Relaxed structures from a DFT study of MoCp2 adsorbed on Mo(321)

They can include metastable forms and reference structures, such as a clean host or a free molecule. Learned potentials proposed many of the starting structures, and made any amorphous part.

A slab (C10H10Mo100), relaxed in rev-vdW-DF2 with the first 45 atoms held:
120
Lattice="13.6343 0 0 -5.9991 12.2436 0 0 0 25" pbc="T T F"
Mo 0 0 6
Mo 2.363 1.36 6
Mo 4.727 2.721 6
Mo 7.09 4.081 6
Mo 9.453 5.442 6
Mo -1.818 6.802 6
Mo 0.545 8.162 6
Mo 2.909 9.523 6
Mo 5.272 10.883 6
Mo 9.271 0.291 6.841
Mo 11.635 1.652 6.841
Mo 0.364 3.012 6.841
Mo 2.727 4.373 6.841
Mo 5.09 5.733 6.841
Mo 7.453 7.093 6.841
Mo -3.818 8.454 6.841
Mo -1.454 9.814 6.841
Mo 0.909 11.175 6.841
Mo 4.908 0.583 7.683
Mo 7.272 1.943 7.683
Mo 9.635 3.304 7.683
Mo -1.636 4.664 7.683
Mo 0.727 6.025 7.683
Mo 3.09 7.385 7.683
Mo 5.454 8.745 7.683
Mo 7.817 10.106 7.683
Mo -3.454 11.466 7.683
Mo 0.545 0.875 8.525
Mo 2.909 2.235 8.525
Mo 5.272 3.595 8.525
Mo 7.635 4.956 8.525
Mo 9.998 6.316 8.525
Mo -1.272 7.677 8.525
Mo 1.091 9.037 8.525
Mo 3.454 10.397 8.525
Mo 5.817 11.758 8.525
Mo 9.817 1.166 9.366
Mo 12.18 2.526 9.366
Mo 0.909 3.887 9.366
Mo 3.272 5.247 9.366
Mo 5.636 6.608 9.366
Mo 7.999 7.968 9.366
Mo -3.272 9.328 9.366
Mo -0.909 10.689 9.366
Mo 1.454 12.049 9.366
Mo 3.087 0.107 10.217
Mo 5.474 1.474 10.196
Mo 7.832 2.836 10.209
Mo 10.186 4.195 10.214
Mo -1.09 5.549 10.217
Mo 1.279 6.917 10.218
Mo 3.647 8.284 10.212
Mo 5.997 9.633 10.213
Mo -5.258 11 10.23
Mo 12.401 0.429 11.116
Mo 1.11 1.775 11.087
Mo 3.483 3.139 11.05
Mo 5.855 4.499 11.06
Mo 8.214 5.873 11.078
Mo -3.062 7.223 11.074
Mo -0.699 8.58 11.061
Mo 1.677 9.938 11.063
Mo 4.032 11.303 11.078
Mo 8.05 0.707 11.9
Mo 10.417 2.071 11.932
Mo -0.872 3.438 11.919
Mo 1.473 4.794 11.892
Mo 3.831 6.138 11.883
Mo 6.178 7.498 11.884
Mo 8.557 8.862 11.919
Mo -2.717 10.216 11.909
Mo -0.328 11.591 11.875
Mo 3.723 1.001 12.695
Mo 6.039 2.364 12.749
Mo 1.817 7.774 12.745
Mo 6.573 10.491 12.679
Mo 8.388 3.719 12.759
Mo 10.719 5.07 12.772
Mo -0.562 6.435 12.772
Mo 4.182 9.146 12.831
Mo -4.704 11.88 12.903
Mo 1.69 2.599 13.504
Mo 4.003 3.94 13.466
Mo 6.354 5.334 13.484
Mo 8.703 6.759 13.502
Mo -2.55 8.092 13.492
Mo -0.169 9.396 13.486
Mo 2.087 10.795 13.492
Mo 4.554 12.075 13.621
Mo 12.908 1.266 13.666
Mo 6.191 0.182 14.244
Mo 8.525 1.543 14.215
Mo 10.888 2.91 14.239
Mo -0.388 4.29 14.217
Mo 1.969 5.576 14.223
Mo 4.293 6.813 14.223
Mo -2.071 11.115 14.207
Mo 6.66 8.386 14.28
Mo -4.548 9.734 14.348
C 3.746 10.221 14.974
C 1.272 0.939 15.073
C 4.479 8.887 15.204
Mo 6.799 11.149 15.227
H 2.011 1.81 15.313
C -3.948 11.848 15.28
H 2.675 10.129 15.371
H 3.751 8.178 15.722
H -2.891 12.149 15.685
C 4.525 11.235 15.8
C 0.161 0.886 16.072
C 5.651 9.241 16.118
H 3.994 12.117 16.184
C -4.733 11.091 16.315
H -0.352 1.79 16.408
H 6.091 8.445 16.744
C 5.419 10.545 16.723
H -4.265 10.288 16.902
C -5.691 11.987 16.916
H 5.498 10.763 17.79
H 7.516 11.878 17.911

A slab (C10H10Mo100), relaxed in rev-vdW-DF2 with the first 45 atoms held:
120
Lattice="13.6343 0 0 -5.9991 12.2436 0 0 0 25" pbc="T T F"
Mo 0 0 6
Mo 2.363 1.36 6
Mo 4.727 2.721 6
Mo 7.09 4.081 6
Mo 9.453 5.442 6
Mo -1.818 6.802 6
Mo 0.545 8.162 6
Mo 2.909 9.523 6
Mo 5.272 10.883 6
Mo 9.271 0.291 6.841
Mo 11.635 1.652 6.841
Mo 0.364 3.012 6.841
Mo 2.727 4.373 6.841
Mo 5.09 5.733 6.841
Mo 7.453 7.093 6.841
Mo -3.818 8.454 6.841
Mo -1.454 9.814 6.841
Mo 0.909 11.175 6.841
Mo 4.908 0.583 7.683
Mo 7.272 1.943 7.683
Mo 9.635 3.304 7.683
Mo -1.636 4.664 7.683
Mo 0.727 6.025 7.683
Mo 3.09 7.385 7.683
Mo 5.454 8.745 7.683
Mo 7.817 10.106 7.683
Mo -3.454 11.466 7.683
Mo 0.545 0.875 8.525
Mo 2.909 2.235 8.525
Mo 5.272 3.595 8.525
Mo 7.635 4.956 8.525
Mo 9.998 6.316 8.525
Mo -1.272 7.677 8.525
Mo 1.091 9.037 8.525
Mo 3.454 10.397 8.525
Mo 5.817 11.758 8.525
Mo 9.817 1.166 9.366
Mo 12.18 2.526 9.366
Mo 0.909 3.887 9.366
Mo 3.272 5.247 9.366
Mo 5.636 6.608 9.366
Mo 7.999 7.968 9.366
Mo -3.272 9.328 9.366
Mo -0.909 10.689 9.366
Mo 1.454 12.049 9.366
Mo 3.1 0.109 10.222
Mo 5.465 1.479 10.22
Mo 7.827 2.84 10.211
Mo 10.178 4.179 10.202
Mo -1.078 5.543 10.219
Mo 1.277 6.911 10.206
Mo 3.647 8.275 10.206
Mo 6.009 9.639 10.209
Mo -5.272 11.003 10.217
Mo 12.393 0.428 11.086
Mo 1.124 1.774 11.073
Mo 3.486 3.144 11.053
Mo 5.862 4.5 11.06
Mo 8.22 5.85 11.072
Mo -3.067 7.22 11.085
Mo -0.7 8.573 11.078
Mo 1.665 9.937 11.056
Mo 4.031 11.302 11.067
Mo 8.006 0.7 11.883
Mo 10.355 2.063 11.892
Mo -0.896 3.405 11.924
Mo 1.447 4.772 11.932
Mo 3.832 6.164 11.876
Mo 6.225 7.51 11.899
Mo 8.586 8.88 11.92
Mo -2.703 10.247 11.902
Mo -0.342 11.576 11.905
Mo 6.005 2.33 12.749
Mo 10.806 5.051 12.72
Mo 4.201 9.154 12.75
Mo 3.627 0.992 12.768
Mo 8.371 3.714 12.83
Mo -0.485 6.455 12.801
Mo 1.839 7.792 12.765
Mo 6.559 10.52 12.761
Mo -4.728 11.862 12.779
Mo 1.632 2.602 13.45
Mo 12.881 1.314 13.495
Mo 4.006 3.969 13.453
Mo 6.272 5.37 13.49
Mo -0.171 9.417 13.495
Mo 2.161 10.739 13.476
Mo 4.53 12.152 13.477
Mo 8.748 6.645 13.612
Mo -2.528 8.051 13.566
Mo 6.169 0.152 14.242
Mo 8.47 1.375 14.234
Mo 2.08 5.617 14.227
Mo 4.356 6.983 14.235
Mo 6.706 8.351 14.216
Mo -4.565 9.681 14.233
Mo -2.175 11.045 14.213
Mo 10.824 2.965 14.304
Mo -0.308 4.247 14.61
C 7.973 4.827 14.976
Mo -2.558 5.902 15.009
C 8.652 3.468 15.228
H 6.905 4.794 15.385
H 7.883 2.742 15.668
C 8.802 5.826 15.772
C 9.79 3.73 16.159
H 2.558 4.233 16.236
H 8.295 6.691 16.215
C 1.465 4.302 16.318
C 0.693 5.502 16.384
H 1.07 6.531 16.399
H 0.915 2.147 16.604
C 0.599 3.186 16.557
C 9.765 5.119 16.601
C -0.672 5.121 16.679
C -0.7 3.687 16.843
H 10.06 2.94 16.872
H -1.423 5.827 17.062
H 12.102 3.096 17.205
H 9.969 5.412 17.635

A slab (C10H10Mo100), relaxed in rev-vdW-DF2 with the first 45 atoms held:
120
Lattice="13.6343 0 0 -5.9991 12.2436 0 0 0 25" pbc="T T F"
Mo 0 0 6
Mo 2.363 1.36 6
Mo 4.727 2.721 6
Mo 7.09 4.081 6
Mo 9.453 5.442 6
Mo -1.818 6.802 6
Mo 0.545 8.162 6
Mo 2.909 9.523 6
Mo 5.272 10.883 6
Mo 9.271 0.291 6.841
Mo 11.635 1.652 6.841
Mo 0.364 3.012 6.841
Mo 2.727 4.373 6.841
Mo 5.09 5.733 6.841
Mo 7.453 7.093 6.841
Mo -3.818 8.454 6.841
Mo -1.454 9.814 6.841
Mo 0.909 11.175 6.841
Mo 4.908 0.583 7.683
Mo 7.272 1.943 7.683
Mo 9.635 3.304 7.683
Mo -1.636 4.664 7.683
Mo 0.727 6.025 7.683
Mo 3.09 7.385 7.683
Mo 5.454 8.745 7.683
Mo 7.817 10.106 7.683
Mo -3.454 11.466 7.683
Mo 0.545 0.875 8.525
Mo 2.909 2.235 8.525
Mo 5.272 3.595 8.525
Mo 7.635 4.956 8.525
Mo 9.998 6.316 8.525
Mo -1.272 7.677 8.525
Mo 1.091 9.037 8.525
Mo 3.454 10.397 8.525
Mo 5.817 11.758 8.525
Mo 9.817 1.166 9.366
Mo 12.18 2.526 9.366
Mo 0.909 3.887 9.366
Mo 3.272 5.247 9.366
Mo 5.636 6.608 9.366
Mo 7.999 7.968 9.366
Mo -3.272 9.328 9.366
Mo -0.909 10.689 9.366
Mo 1.454 12.049 9.366
Mo 3.102 0.111 10.222
Mo 5.465 1.479 10.225
Mo 7.823 2.84 10.214
Mo 10.173 4.182 10.195
Mo -1.077 5.548 10.21
Mo 1.281 6.913 10.209
Mo 3.647 8.273 10.212
Mo 6.008 9.64 10.208
Mo -5.271 11.001 10.216
Mo 12.397 0.427 11.084
Mo 1.126 1.775 11.075
Mo 3.486 3.147 11.058
Mo 5.857 4.5 11.07
Mo 8.214 5.852 11.068
Mo -3.066 7.224 11.08
Mo -0.695 8.579 11.074
Mo 1.668 9.939 11.061
Mo 4.031 11.302 11.067
Mo 8.01 0.705 11.89
Mo 10.358 2.063 11.883
Mo -0.894 3.405 11.89
Mo 1.456 4.772 11.898
Mo 3.822 6.157 11.9
Mo 6.223 7.504 11.899
Mo 8.581 8.88 11.92
Mo -2.702 10.249 11.902
Mo -0.339 11.58 11.91
Mo 10.79 5.05 12.682
Mo 3.621 0.996 12.774
Mo 6.004 2.332 12.761
Mo 8.37 3.715 12.834
Mo -0.488 6.45 12.788
Mo 1.838 7.786 12.785
Mo 4.204 9.158 12.751
Mo 6.561 10.518 12.765
Mo -4.724 11.861 12.779
Mo 12.893 1.313 13.487
Mo 1.639 2.615 13.46
Mo 3.982 3.972 13.476
Mo 6.289 5.363 13.501
Mo -0.176 9.415 13.495
Mo 2.164 10.745 13.48
Mo 4.53 12.154 13.477
Mo 8.76 6.645 13.606
Mo -2.519 8.042 13.552
Mo 6.177 0.156 14.238
Mo 8.496 1.398 14.241
Mo 4.361 6.987 14.232
Mo 6.708 8.348 14.214
Mo -4.556 9.678 14.234
Mo -2.181 11.035 14.214
Mo 10.854 2.982 14.275
Mo 2.084 5.608 14.338
Mo -0.321 4.335 14.426
C 8.012 4.837 14.999
Mo -2.502 5.83 15.025
C 8.736 3.497 15.248
H 6.949 4.781 15.41
H 8.012 2.779 15.757
C 8.82 5.865 15.775
C 9.919 3.837 16.129
H 8.298 6.733 16.195
C -0.479 5.413 16.534
C 0.725 6.216 16.479
H 0.734 7.304 16.504
C 1.356 4.001 16.57
C 9.802 5.205 16.624
C 1.856 5.36 16.593
H 1.971 3.108 16.675
C -0.064 4.032 16.679
H 10.315 3.059 16.802
H 2.86 5.652 16.904
H -0.687 3.19 16.971
H -1.412 5.823 16.969
H 9.966 5.48 17.67
